Relaxed surfaces of GaCuN4Ba4 (Cmmm)

Miller indices refer to the conventional cell with roughly a = 5.9 Å, b = 12.7 Å, c = 5.9 Å. A slab's termination, or an adsorbate's site, needn't be the most stable one. Unless it was free, the lattice is the bulk crystal's, which may come from another functional.

A (001) slab (12 Ba, 3 Cu, 3 Ga and 12 N atoms), relaxed in r2SCAN+rVV10 with the first 10 atoms held:
30
Lattice="5.8646 0 0 -2.9323 6.378 0 0 0 30.3865" pbc="T T F"
Cu 2.932 0 13.735
N 2.932 1.834 13.735
Ba 0 1.944 13.735
Ba 2.932 4.434 13.735
N 0 4.544 13.735
Ga 0 0 16.652
N 0 1.762 16.652
Ba 2.932 1.926 16.652
Ba 0 4.452 16.652
N 2.932 4.616 16.652
Ba 0 2.034 7.82
Ba 2.932 4.344 7.82
Cu 2.932 0 8.107
N 2.932 1.828 8.132
N 0 4.55 8.132
Ga 0 0 10.703
N 0 1.756 10.734
N 2.932 4.622 10.734
Ba 2.932 1.95 10.82
Ba 0 4.428 10.82
Ba 0 1.917 19.547
Ba 2.932 4.461 19.547
Cu 2.932 0 19.654
N 2.932 1.854 19.696
N 0 4.524 19.696
N 0 1.759 22.447
Ba 2.932 1.996 22.352
Ba 0 4.382 22.352
N 2.932 4.619 22.447
Ga 0 0 22.588
